Relaxed structures: amorphous Si65H35 at 2.253 g/cm³

A learned potential made each cell by melting and quenching, and DFT then relaxed it at 0 K.

A cell of the glass, at a fixed density (H46Si85), relaxed in r2SCAN+rVV10:
131
Lattice="12.1501 0 0 0 12.1501 0 0 0 12.1501" pbc="T T T"
Si 10.757 2.526 0.046
Si 6.999 4.362 0
H 11.29 11.877 0.155
Si 5.814 0.418 0.255
H 4.499 2.532 0.425
Si 3.72 3.809 0.439
H 6.791 11.472 0.421
Si 4.743 9.139 0.546
H 11.729 3.387 0.765
Si 5.176 5.5 0.817
Si 7.002 2.284 0.976
H 10.001 4.889 0.982
H 11.373 7.004 0.955
H 9.773 8.28 0.968
Si 0.601 6.445 1.052
Si 1.319 9.919 1.115
Si 1.991 0.071 1.248
H 9.194 0.097 1.299
Si 8.618 5.361 1.264
Si 11.443 10.987 1.317
Si 9.188 1.577 1.437
H 10.196 10.211 1.515
Si 8.632 7.665 1.688
H 0.424 5.16 1.766
Si 6.807 9.102 1.778
Si 4.184 0.384 1.866
H 1.206 2.819 2.091
H 7.47 10.393 2.104
Si 2.425 3.646 2.306
Si 1.607 8.009 2.47
Si 3.818 8.611 2.596
Si 0.413 0.179 2.883
H 10.365 5.71 2.946
H 7.673 12.033 2.889
Si 6.298 2.645 3.115
Si 5.746 5.891 3.057
Si 4.021 2.273 3.246
H 9.84 3.788 3.241
H 12.032 4.039 3.184
Si 7.634 4.593 3.279
Si 3.925 10.801 3.294
Si 9.828 2.331 3.525
H 9.643 11.696 3.455
Si 5.806 8.109 3.606
H 11.127 9.834 3.669
Si 11.41 5.192 3.867
Si 6.943 0.586 3.969
Si 9.198 7.658 3.97
H 10.69 7.682 4.036
Si 2.169 5.027 4.121
Si 0.773 6.852 4.321
Si 2.047 11.564 4.327
Si 11.886 1.774 4.388
Si 10.304 10.805 4.442
Si 4.309 5.362 4.761
Si 5.44 11.302 4.935
H 2.871 8.64 5.01
Si 8.52 5.744 5.094
Si 2.982 1.441 5.206
Si 8.341 1.896 5.201
Si 1.395 3.114 5.291
Si 8.706 9.408 5.342
Si 6.418 9.336 5.48
Si 4.57 3.296 5.746
H 11.265 9.049 5.688
Si 2.2 9.767 5.743
Si 11.417 0.062 5.898
Si 10.453 4.754 5.94
Si 6.832 3.289 6.143
H 10.171 3.312 6.22
Si 4.536 0.471 6.572
Si 1.002 7.018 6.652
Si 0.226 9.132 6.667
Si 9.413 0.705 6.778
Si 7.036 5.498 6.81
Si 4.898 6.384 6.759
H 8.665 11.568 6.917
H 2.44 6.954 7.038
Si 5.337 8.579 7.383
Si 8.896 8.57 7.443
Si 6.253 1.578 7.533
Si 1.093 3.542 7.488
H 7.827 7.546 7.538
Si 11.889 5.415 7.657
Si 3.385 9.731 7.742
H 10.149 7.843 7.797
Si 12.083 11.068 7.836
H 9.37 4.429 8.42
Si 3.603 11.858 8.495
Si 4.057 5.529 8.714
H 6.087 8.483 8.668
Si 9.999 1.428 8.839
Si 3.03 3.494 8.79
Si 8.09 5.1 8.783
Si 0.008 2.156 8.904
Si 8.393 10.252 8.949
Si 6.968 12.09 8.989
Si 1.402 0.289 9.054
Si 5.019 2.413 9.275
H 11.075 9.045 9.287
Si 10.371 11.351 9.355
H 5.325 5.329 9.487
H 0.87 9.142 9.515
H 8.386 6.298 9.624
Si 2.335 8.958 9.625
Si 11.431 5.961 9.87
Si 6.903 3.569 10.02
Si 8.151 1.591 10.117
H 0.073 3.069 10.074
Si 5.003 0.318 10.233
Si 2.907 6.86 10.188
Si 10.964 8.145 10.444
H 10.395 5.098 10.486
H 5.862 7.187 10.491
H 1.047 11.736 10.468
H 10.91 11.074 10.711
H 9.58 8.197 10.949
Si 7.562 9.41 10.901
H 6.124 9.808 10.863
Si 2.163 3.632 10.952
Si 1.193 5.69 11.111
H 7.624 7.949 11.115
Si 2.534 0.297 11.211
H 10.044 3.346 11.187
H 8.573 1.066 11.447
H 11.503 1.458 11.487
Si 4.771 7.198 11.499
H 11.865 8.654 11.51
Si 2.913 10.142 11.54
H 1.391 2.522 11.566
H 8.251 10.118 12.013

A cell of the glass, at a fixed density (H46Si86), relaxed in r2SCAN+rVV10:
132
Lattice="12.1966 0 0 0 12.1966 0 0 0 12.1966" pbc="T T T"
Si 10.642 0.376 0.222
Si 3.187 8.809 0.165
H 9.461 11.669 0.162
Si 11.016 7.041 0.538
Si 5.449 3.664 0.621
Si 7.501 2.719 1.007
H 0.913 10.78 0.977
Si 6.102 5.824 1.134
Si 4.039 6.87 1.097
Si 6.456 9.975 1.112
Si 10.088 8.996 1.244
H 8.348 3.907 1.322
H 2.615 9.592 1.285
H 10.949 10.195 1.371
H 6.562 11.441 1.383
Si 11.564 3.748 1.578
Si 2.096 5.758 1.641
Si 1.791 3.494 1.907
H 0.691 8.425 1.972
H 8.57 10.741 1.989
Si 10.661 1.669 2.121
H 9.209 2.045 2.117
Si 3.702 11.758 2.248
H 9.112 5.843 2.295
Si 10.598 5.718 2.361
Si 4.126 3.186 2.495
H 4.467 10.508 2.503
H 9.559 8.671 2.588
Si 7.034 1.319 2.814
H 1.513 6.436 2.833
Si 4.062 7.905 3.137
Si 8.311 11.654 3.126
H 2.971 8.892 3.184
Si 6.121 8.944 3.15
Si 1.713 11.214 3.232
H 0.844 0.222 3.259
Si 6.909 5.505 3.273
Si 0.634 9.106 3.288
H 9.807 4.042 3.396
Si 4.776 1.209 3.474
H 11.053 6.256 3.677
H 11.411 9.227 3.702
Si 10.382 0.146 3.818
H 11.373 11.275 3.978
Si 1.361 2.875 4.138
Si 8.525 4.147 4.123
Si 5.081 4.493 4.137
H 8.918 7.591 4.083
H 9.237 9.652 4.247
Si 7.461 7.468 4.272
H 1.25 8.251 4.336
Si 6.647 10.734 4.442
H 5.445 11.599 4.49
Si 3.712 6.228 4.642
H 2.279 1.831 4.685
Si 7.829 2.131 4.856
H 11.059 4.351 4.986
Si 1.885 4.918 5.138
H 3.606 9.671 5.146
H 0.59 5.637 5.236
Si 2.666 10.807 5.28
Si 11.598 3.031 5.408
Si 9.927 1.439 5.612
Si 9.42 9.712 5.718
Si 6.02 3.219 5.814
Si 4.733 1.313 5.942
H 10.472 10.711 5.919
H 3.441 11.928 5.892
H 9.331 6.597 5.988
H 9.892 8.367 6.139
Si 8.842 5.205 6.165
H 0.078 9.279 6.179
H 1.305 7.238 6.395
Si 6.694 8.068 6.439
H 0.046 11.693 6.411
Si 4.532 7.246 6.495
Si 7.317 10.28 6.584
Si 0.858 10.454 6.625
H 3.46 8.241 6.666
Si 6.331 0.131 7.217
Si 2.716 4.162 7.184
H 4.152 10.117 7.257
Si 6.786 4.677 7.463
Si 3.143 1.941 7.55
Si 10.032 0.512 7.709
Si 11.787 3.408 7.656
Si 4.567 5.374 7.825
Si 1.063 7.061 7.844
H 10.563 9.454 7.821
H 9.964 11.247 7.869
Si 9.902 4.576 8.126
Si 7.514 6.832 8.224
H 12.119 7.923 8.221
Si 8.001 1.231 8.483
Si 1.032 4.883 8.555
Si 3.838 9.591 8.617
H 5.829 3.023 8.7
Si 1.625 10.553 8.773
Si 1.716 0.654 8.907
Si 11.753 1.476 8.866
Si 8.009 3.497 9.002
Si 9.694 6.713 9.12
Si 2.845 7.555 9.209
Si 10.234 9.037 9.203
Si 5.353 0.106 9.315
Si 4.66 2.292 9.269
H 4.071 11.505 9.362
Si 5.877 9.238 9.75
Si 4.159 5.806 10.05
Si 8.165 9.907 9.982
Si 6.119 6.974 10.099
H 9.07 1.727 10.295
Si 0.021 9.848 10.314
Si 7.409 12.072 10.294
H 7.596 3.765 10.41
Si 10.486 1.903 10.735
Si 0.591 4.497 10.784
Si 1.532 8.237 10.936
Si 4.028 3.67 11.012
Si 2.042 0.753 11.215
Si 9.549 5.968 11.311
Si 10.69 3.984 11.611
H 7.469 0.259 11.721
Si 4.892 10.108 11.662
Si 1.985 2.978 11.839
Si 7.526 6.853 11.899
Si 0.86 6.395 12.031
Si 0.379 11.463 11.963
H 5.095 1.07 12.149
H 8.184 2.016 12.102
Si 8.198 9.085 12.15
Si 4.03 0.016 12.181

A cell of the glass, at a fixed density (H46Si85), relaxed in r2SCAN+rVV10:
131
Lattice="12.1501 0 0 0 12.1501 0 0 0 12.1501" pbc="T T T"
Si 10.093 0.074 0.271
Si 0.668 4.751 0.449
Si 5.613 8.717 0.431
Si 1.902 2.85 0.486
Si 10.907 8.087 0.645
H 7.456 10.645 0.871
H 0.793 10.749 0.943
Si 4.055 3.354 0.979
Si 10.558 4.092 1.145
Si 4.621 5.527 1.198
Si 4.231 10.4 1.183
Si 1.033 8.064 1.282
H 6.064 5.281 1.542
Si 7.383 7.821 1.644
Si 6.643 1.117 1.84
Si 6.367 11.042 1.791
Si 9.331 9.069 2.148
H 1.473 9.159 2.165
H 0.342 0.322 2.341
Si 1.355 6.024 2.346
H 10.751 6.647 2.298
Si 9.569 11.438 2.384
Si 1.391 2.593 2.741
Si 4.749 2.094 2.754
Si 8.537 4.445 2.774
H 0.129 10.087 2.881
Si 3.554 6.426 3.01
H 3.713 7.912 3.015
H 10.505 1.873 3.147
H 6.642 10.319 3.058
Si 11.733 11.442 3.104
Si 11.335 3.12 3.151
Si 3.333 10.956 3.197
H 2.165 3.759 3.298
Si 7.285 6.297 3.422
Si 2.816 1.002 3.504
Si 11.587 6.496 3.54
H 9.672 8.583 3.517
Si 8.11 0.742 3.557
H 2.27 10.048 3.673
H 11.566 7.871 4.089
Si 10.269 4.801 4.314
Si 5.266 5.498 4.308
Si 7.916 2.893 4.393
H 1.668 8.392 4.405
Si 5.628 3.229 4.515
H 8.033 7 4.51
H 7.394 12.009 4.505
H 5.814 7.726 4.569
H 4.184 9.301 4.663
H 7.646 9.014 4.805
H 6.088 10.582 4.926
H 5.287 0.65 5.009
H 3.125 4.38 5.048
H 9.28 10.765 5.003
Si 4.85 11.375 4.952
Si 12.011 11.827 5.295
Si 4.934 8.382 5.557
Si 1.927 0.69 5.652
H 10.905 2.545 5.745
H 5.13 5.875 5.734
H 2.395 10.084 5.726
H 9.14 0.837 5.755
H 4.98 2.762 5.763
H 8.513 3.075 5.75
H 9.984 4.755 5.759
H 7.272 4.993 5.833
Si 1.318 8.17 5.832
Si 8.486 9.764 5.762
H 0.514 6.909 5.865
H 12.013 4.594 6.056
H 10.545 7.385 6.117
Si 10.517 1.183 6.177
H 1.66 1.957 6.381
Si 2.996 4.281 6.527
H 5.862 9.082 6.469
Si 3.182 11.088 6.522
Si 12.077 9.914 6.603
H 8.924 6.445 6.706
H 6.653 12.127 6.761
H 6.638 7.077 6.942
Si 10.15 8.611 6.862
H 6.557 2.105 6.99
H 3.346 2.923 6.979
Si 7.567 5.921 6.952
Si 3.254 7.694 6.985
H 4.383 1.104 7.091
H 10.319 4.076 7.247
Si 0.803 4.629 7.208
Si 7.292 10.924 7.368
Si 3.832 5.761 8.055
Si 3.628 9.573 8.256
Si 10.619 0.748 8.421
Si 6.512 2.679 8.352
H 0.663 7.788 8.36
Si 0.212 11.405 8.377
Si 3.875 1.02 8.486
Si 9.878 4.089 8.661
Si 7.69 4.532 8.785
Si 0.504 6.35 8.765
Si 5.775 10.033 8.888
Si 8.71 11.807 8.939
Si 1.687 0.952 8.979
Si 0.897 3.112 8.964
Si 9.517 7.855 8.963
Si 4.547 2.923 9.536
Si 5.475 6.505 9.546
Si 2.79 4.411 9.659
Si 10.595 5.99 9.678
Si 7.189 1.074 9.896
Si 10.942 2.515 9.872
Si 5.227 12.015 9.882
Si 7.472 7.667 9.966
Si 2.249 9.411 10.077
Si 0.123 10.178 10.226
Si 10.392 9.033 10.735
Si 6.71 4.994 10.812
Si 1.54 5.91 10.797
H 2.872 10.701 10.781
Si 6.862 9.653 10.878
Si 8.922 10.78 10.957
Si 1.781 0.947 11.35
Si 5.64 3.108 11.526
Si 4.512 6.965 11.588
Si 2.432 7.827 11.65
Si 3.72 11.81 11.616
Si 9.862 2.356 11.942
Si 7.987 6.511 11.944
Si 7.553 1.929 12
Si 10.205 5.993 12.007
Si 0.172 11.578 12.028

A cell of the glass, at a fixed density (H46Si86), relaxed in r2SCAN+rVV10:
132
Lattice="12.1966 0 0 0 12.1966 0 0 0 12.1966" pbc="T T T"
Si 6.349 8.888 0.09
Si 6.817 4.362 0.151
Si 0.923 3.791 0.266
Si 11.683 8.997 0.313
Si 9.299 11.656 0.338
H 4.51 0.909 0.496
Si 4.756 5.469 0.588
H 0.928 0.362 0.651
H 10.072 3.582 1.025
H 1.016 6.664 1.035
Si 8.24 9.768 1.038
Si 8.908 6.477 1.336
H 8.327 1.816 1.417
H 0.073 3.369 1.41
Si 2.761 4.634 1.445
H 2.125 1.647 1.452
Si 5.155 7.547 1.533
Si 9.984 8.43 1.7
Si 7.343 2.837 1.86
Si 0.856 9.891 2.038
H 6.044 2.147 2.052
Si 9.975 4.598 2.099
Si 3.029 10.677 2.113
H 10.572 1.736 2.163
H 5.772 10.85 2.197
Si 10.119 0.321 2.295
H 4.322 1.984 2.303
Si 2.953 2.52 2.315
H 3.374 12.092 2.433
Si 7.012 6.868 2.692
Si 7.117 10.62 2.806
Si 1.664 5.959 3.013
Si 3.952 8.807 3.115
H 5.419 0.626 3.299
Si 11.851 11.409 3.263
Si 11.765 5.053 3.421
Si 1.697 8.223 3.483
Si 8.408 3.809 3.619
Si 8.382 0.055 3.794
H 7.604 1.319 3.875
Si 9.936 8.485 3.99
Si 7.605 8.69 3.998
H 4.734 2.921 4.066
H 11.973 3.793 4.184
Si 2.027 2.191 4.341
Si 6.778 5.257 4.314
Si 0.086 1.061 4.569
H 10.991 1.795 4.618
H 9.001 2.911 4.63
Si 5.248 12.17 4.614
Si 10.399 6.365 4.745
Si 2.143 10.707 4.69
Si 4.783 4.19 4.837
Si 5.218 9.821 4.846
Si 2.92 5.553 4.911
H 9.121 5.625 4.875
Si 11.256 10.041 4.991
H 2.107 3.319 5.281
Si 3.192 0.516 5.359
H 7.185 6.087 5.472
Si 0.947 8.856 5.666
Si 8.256 11.318 5.937
H 7.132 2.107 6.019
H 2.103 4.924 5.984
H 9.476 1.818 6.124
H 0.299 3.075 6.091
Si 7.294 9.051 6.218
Si 6.664 0.721 6.272
H 0.646 6.288 6.284
Si 3.727 7.248 6.275
Si 3.378 9.547 6.308
H 7.04 4.201 6.518
Si 0.72 12.13 6.485
Si 11.454 5.916 6.678
Si 5.938 7.331 6.949
Si 10.246 10.726 6.908
Si 4.57 3.719 7.11
Si 11.727 3.702 7.187
H 11.975 1.12 7.328
Si 9.629 2.717 7.299
H 8.715 5.708 7.389
H 6.572 6.067 7.388
Si 2.618 0.605 7.547
H 5.698 2.853 7.524
Si 8.063 4.386 7.564
Si 9.207 8.831 7.712
H 4.773 5.017 7.8
Si 0.598 8.202 7.977
Si 2.426 6.793 8.124
H 2.086 5.34 8.194
Si 11.341 0.005 8.274
Si 3.143 10.677 8.317
Si 6.013 0.304 8.403
Si 2.928 2.705 8.394
Si 10.729 7.237 8.406
H 7.435 4.291 8.909
Si 5.764 8.268 8.992
Si 9.668 1.304 9.074
Si 0.85 3.586 9.11
H 9.904 4.475 9.113
Si 5.258 10.485 9.094
Si 1.437 9.68 9.458
Si 7.95 12.01 9.515
Si 4.737 1.831 9.6
H 0.251 2.385 9.79
H 5.727 5.098 9.832
Si 3.815 7.43 9.817
Si 8.809 9.77 9.784
H 5.702 2.925 9.875
Si 10.213 5.608 10.035
Si 0.281 11.506 10.08
H 3.445 4.355 10.189
Si 4.448 5.4 10.523
Si 7.443 7.982 10.524
Si 0.17 5.189 10.785
Si 9.779 2.295 11.134
H 9.575 3.76 11.148
Si 10.667 10.506 11.084
Si 2.473 8.562 11.211
H 6.443 3.424 11.263
Si 8.307 5.996 11.369
Si 5.33 10.716 11.381
Si 7.932 0.96 11.504
Si 1.763 0.172 11.621
Si 3.69 1.478 11.6
H 1.234 2.537 11.74
H 3.517 2.92 11.943
Si 0.765 7.197 11.854
H 10.971 1.96 11.959
H 6.015 11.872 11.988
H 6.663 1.377 12.133
Si 3.167 10.564 12.057

A cell of the glass, at a fixed density (H46Si85), relaxed in r2SCAN+rVV10:
131
Lattice="12.1501 0 0 0 12.1501 0 0 0 12.1501" pbc="T T T"
Si 2.227 11.213 0.13
H 10.549 4.239 0.182
H 8.483 3.524 0.343
Si 2.962 5.939 0.295
H 6.819 8.714 0.282
Si 9.784 11.53 0.342
H 1.925 0.471 0.46
H 5.715 4.007 0.499
H 1.622 8.334 0.499
H 3.932 8.749 0.549
Si 7.451 11.85 0.714
Si 5.522 0.983 0.845
H 4.265 6.414 0.849
H 0.063 1.197 1.036
H 2.213 2.869 0.984
H 11.853 9.689 1.02
H 0.256 3.145 1.283
H 9.053 9.399 1.336
Si 1.166 9.516 1.268
Si 6.998 6.438 1.524
Si 9.293 6.461 1.62
Si 8.315 3.281 1.802
Si 4.459 9.32 1.815
H 10.199 11.337 1.795
H 8.385 1.806 1.934
H 5.719 2.037 1.894
Si 6.228 4.316 1.875
Si 1.375 6.038 2.002
H 0.39 7.148 2.008
Si 4.373 11.593 2.14
H 0.854 0.01 2.247
H 2.982 12.095 2.293
Si 0.156 4.09 2.409
H 9.792 7.6 2.46
Si 6.449 8.427 2.48
H 3.385 3.418 2.651
Si 10.016 4.603 2.699
Si 8.516 9.45 2.73
H 10.594 2.128 2.799
Si 7.516 11.481 3.019
Si 4.362 4.399 3.226
H 8.583 0.286 3.441
Si 1.433 9.435 3.534
Si 3.015 6.273 3.657
Si 1.098 11.75 3.656
H 6.962 1.798 3.795
Si 3.52 8.545 3.804
H 8.007 7.255 3.942
H 6.011 8.236 3.901
Si 10.161 1.628 4.142
Si 5.48 11.64 4.143
Si 1.063 3.268 4.403
Si 9.998 9.691 4.479
Si 11.097 11.728 4.46
H 5.879 6.226 4.631
Si 2.252 1.265 4.78
Si 7.987 2.027 4.848
Si 11.988 8.483 4.887
Si 10.114 5.064 4.954
Si 7.058 7.025 5.07
Si 4.602 1.299 5.241
Si 4.915 3.576 5.272
Si 1.834 5.246 5.359
Si 4.584 9.886 5.414
Si 11.206 3.134 5.552
Si 11.888 6.307 5.633
Si 7.089 3.784 6.055
Si 8.366 10.222 6.073
Si 8.365 5.646 6.332
Si 6.511 8.911 6.319
Si 8.297 0.367 6.398
H 4.734 6.998 6.394
Si 1.186 8.935 6.746
Si 10.583 12.024 6.664
Si 2.823 10.567 6.841
Si 1.727 0.494 6.865
Si 3.153 4.061 6.852
Si 5.017 1.342 7.56
Si 11.594 3.307 7.792
Si 4.243 6.876 7.788
Si 9.857 10.173 7.835
Si 11.968 1.059 8.01
Si 2.907 2.073 8.011
Si 11.438 6.51 7.99
Si 1.979 7.065 7.994
Si 6.221 3.26 8.101
Si 11.591 8.785 8.181
Si 4.541 4.776 8.544
Si 1.027 4.926 8.516
Si 7.961 6.432 8.479
H 5.945 10.642 8.535
Si 6.928 8.511 8.574
Si 8.182 0.666 8.673
H 6.94 5.457 8.968
Si 3.368 10.318 9.05
Si 6.076 12.049 8.987
Si 9.925 3.782 9.367
H 1.926 7.658 9.371
Si 4.748 8.463 9.385
Si 7.907 2.745 9.532
H 3.962 11.593 9.531
Si 9.867 6.074 9.648
Si 9.759 11.549 9.715
H 3.878 4.657 9.872
Si 8.246 9.804 10.013
Si 0.326 0.459 10.139
Si 2.273 1.878 10.217
Si 1.436 10.625 10.24
H 5.288 2.653 10.305
H 5.642 0.07 10.406
Si 12.009 9.039 10.382
Si 0.939 4.164 10.724
H 7.378 7.271 10.688
H 4.507 7.824 10.702
H 5.45 5.8 10.918
H 0.527 7.807 10.86
H 7.56 2.506 10.961
H 2.726 6.612 11.147
H 7.673 4.93 11.165
Si 4.356 2.014 11.265
Si 11.02 3.258 11.318
H 5.271 10.123 11.316
Si 6.807 6.11 11.424
Si 9.999 9.328 11.453
H 0.842 5.404 11.589
Si 6.703 10.014 11.707
Si 10.279 7.001 11.791
Si 11.292 1.076 12.025
Si 2.934 3.626 12.076
H 11.674 6.61 12.119
H 3.695 11.136 12.084

A cell of the glass, at a fixed density (H46Si86), relaxed in r2SCAN+rVV10:
132
Lattice="12.1966 0 0 0 12.1966 0 0 0 12.1966" pbc="T T T"
H 3.785 10.542 0.141
Si 9.208 3.285 0.163
H 1.556 4.143 0.172
H 6.059 10.686 0.199
Si 2.488 5.299 0.323
H 11.755 5.475 0.253
Si 5.475 7.568 0.328
H 11.114 1.349 0.741
H 3.817 4.717 0.703
Si 7.406 6.433 0.833
Si 9.363 9.575 0.846
Si 3.796 1.543 1.094
Si 1.18 8.737 1.119
Si 12.182 0.454 1.248
Si 10.884 4.702 1.174
H 2.242 9.728 1.397
H 7.56 11.217 1.517
Si 6.354 12.04 1.736
Si 6.564 4.45 1.804
H 9.323 0.412 1.854
Si 8.987 1.863 2.012
Si 2.024 6.765 2.018
Si 11.337 9.38 1.97
Si 1.653 1.814 2.09
H 5.166 11.224 2.104
H 6.458 9.286 2.225
Si 4.225 7.509 2.267
Si 0.121 3.444 2.521
H 7.846 4.061 2.495
Si 7.896 9.227 2.613
Si 5.028 2.676 2.731
H 4.164 8.919 2.744
H 2.478 10.838 2.789
Si 8.262 6.946 2.911
Si 6.996 1.527 3.149
Si 10.368 5.977 3.089
Si 11.577 11.379 3.057
Si 1.457 5.113 3.539
Si 10.531 2.373 3.612
Si 3.586 4.159 3.779
Si 11.435 7.959 3.754
Si 1.495 11.029 3.903
Si 4.875 6.079 4.006
H 2.445 8.191 3.952
H 4.517 10.061 3.996
Si 1.953 1.072 4.296
Si 8.52 10.697 4.326
Si 4.255 1.143 4.446
Si 10.041 0.295 4.644
Si 7.115 5.748 4.607
H 6.046 8.405 4.594
Si 10.161 4.316 4.745
Si 1.292 8.794 4.679
H 3.24 3.42 5.037
H 4.052 6.852 4.988
Si 4.713 11.157 4.977
Si 9.762 8.863 5.068
Si 7.656 1.431 5.357
Si 8.021 3.736 5.43
Si 1.344 5.379 5.855
Si 6.825 10.945 5.922
Si 8.329 7.239 5.981
Si 6.455 8.644 6.019
Si 0.658 1.717 6.124
Si 5.523 1.929 6.247
Si 11.799 3.87 6.323
Si 5.374 4.226 6.473
Si 1.273 7.568 6.62
H 1.879 11.554 6.589
Si 11.286 12.172 6.615
H 4.149 6.581 6.848
Si 3.293 11.136 6.814
Si 10.685 9.875 6.908
Si 3.161 4.473 6.992
Si 2.476 2.287 7.466
Si 4.951 7.667 7.464
H 3.162 9.838 7.499
H 2.347 7.774 7.618
Si 8.325 3.369 7.738
Si 9.75 6.528 7.708
Si 11.556 7.967 7.764
Si 4.236 0.799 7.877
Si 10.37 4.314 8.113
Si 7.31 11.46 8.131
H 3.141 5.164 8.333
H 0.511 5.786 8.288
H 4.008 8.437 8.301
Si 6.453 4.463 8.475
Si 8.928 9.818 8.451
H 6.13 9.039 8.617
H 0.693 10.414 8.588
Si 8.392 1.266 8.734
Si 10.642 0.572 8.789
Si 6.427 6.733 8.926
H 4.335 10.457 9.086
H 11.865 7.996 9.206
Si 8.498 7.654 9.294
Si 1.684 3.124 9.432
Si 5.762 10.27 9.384
H 10.856 4.046 9.5
Si 1.018 5.298 9.59
H 2.827 10.299 9.687
Si 1.357 10.176 9.897
Si 10.304 10.803 9.955
H 7.945 1.545 10.136
Si 12.165 1.783 10.095
Si 4.59 0.671 10.223
H 11.364 9.842 10.359
Si 5.404 4.16 10.51
H 1.223 0.845 10.559
Si 3.608 2.71 10.636
H 8.868 5.105 10.561
H 12.098 5.399 10.563
Si 2.639 6.557 10.564
Si 4.92 6.404 10.652
H 12.012 7.598 11.04
H 9.842 2.716 11.146
Si 1.156 8.236 11.101
Si 8.916 6.452 11.233
H 7.704 11.649 11.247
H 7.631 9.224 11.311
H 11.738 2.213 11.434
Si 6.186 9.514 11.51
Si 1.03 11.77 11.534
H 10.315 6.607 11.691
Si 9.1 11.468 11.732
Si 3.319 11.888 11.898
H 9.588 0.622 12.034
Si 6.903 3.288 12.049
H 9.361 8.507 12.007
Si 5.973 1.189 12.061
H 3.193 2.664 12.156
